Relaxed surfaces of TiGaAl2 (I4/mmm)

Miller indices refer to the conventional cell with roughly a = 3.8 Å, c = 8.6 Å. A slab's termination, or an adsorbate's site, needn't be the most stable one. Unless it was free, the lattice is the bulk crystal's, which may come from another functional.

A (112) slab with H added as an adsorbate (Al8Ga4HTi4), relaxed in RPBE with the first 8 atoms held:
17
Lattice="5.1814 0 0 0 5.446 0 0 0 21.65" pbc="T T F"
Ga 0.151 2.723 5.923
Al 2.6 1.315 6.089
Al 2.6 4.131 6.089
Ti 5.153 0 6.229
Ti 3.762 2.723 8.319
Al 1.148 1.362 8.411
Al 1.148 4.084 8.411
Ga 3.688 0 8.461
Al 4.916 1.367 10.716
Ga 2.361 2.71 10.7
Al 4.921 4.085 10.72
Ti 2.302 5.425 10.814
Al 3.419 1.359 13.024
Ti 0.916 2.757 12.971
Al 3.429 3.994 13.05
Ga 0.62 0.027 13.159
H 1.912 3.864 14.122

A (112) slab with H added as an adsorbate (Al8Ga4HTi4), relaxed in RPBE with the first 8 atoms held:
17
Lattice="5.1814 0 0 0 5.446 0 0 0 21.65" pbc="T T F"
Ga 0.151 2.723 5.923
Al 2.6 1.315 6.089
Al 2.6 4.131 6.089
Ti 5.153 0 6.229
Ti 3.762 2.723 8.319
Al 1.148 1.362 8.411
Al 1.148 4.084 8.411
Ga 3.688 0 8.461
Ga 2.368 2.723 10.676
Ti 2.323 0 10.785
Al 4.908 1.355 10.77
Al 4.908 4.091 10.77
Ti 0.934 2.723 12.897
Ga 0.853 0 13.164
Al 3.468 1.374 13.182
Al 3.468 4.073 13.182
H 3.364 0 14.344

A (112) slab with N added as an adsorbate (Al8Ga4NTi4), relaxed in RPBE with the first 8 atoms held:
17
Lattice="5.1814 0 0 0 5.446 0 0 0 21.65" pbc="T T F"
Ga 0.151 2.723 5.923
Al 2.6 1.315 6.089
Al 2.6 4.131 6.089
Ti 5.153 0 6.229
Ti 3.762 2.723 8.319
Al 1.148 1.362 8.411
Al 1.148 4.084 8.411
Ga 3.688 0 8.461
Al 4.868 1.364 10.687
Ga 2.38 2.723 10.661
Al 4.87 4.081 10.687
Ti 2.284 0 10.891
Ti 1.051 2.716 12.944
Al 3.491 1.357 13.104
Al 3.488 4.072 13.101
Ga 0.606 5.44 13.076
N 2.553 2.715 14.043

A (112) slab with N added as an adsorbate (Al8Ga4NTi4), relaxed in RPBE with the first 8 atoms held:
17
Lattice="5.1814 0 0 0 5.446 0 0 0 21.65" pbc="T T F"
Ga 0.151 2.723 5.923
Al 2.6 1.315 6.089
Al 2.6 4.131 6.089
Ti 5.153 0 6.229
Ti 3.762 2.723 8.319
Al 1.148 1.362 8.411
Al 1.148 4.084 8.411
Ga 3.688 0 8.461
Al 4.883 1.389 10.669
Ga 2.361 2.759 10.679
Ti 2.313 0.046 10.831
Al 4.918 4.131 10.802
Ti 0.909 2.479 13.012
Al 3.336 3.96 13.036
Al 3.482 1.316 13.098
Ga 0.823 5.085 13.449
N 5.118 1.286 14.045
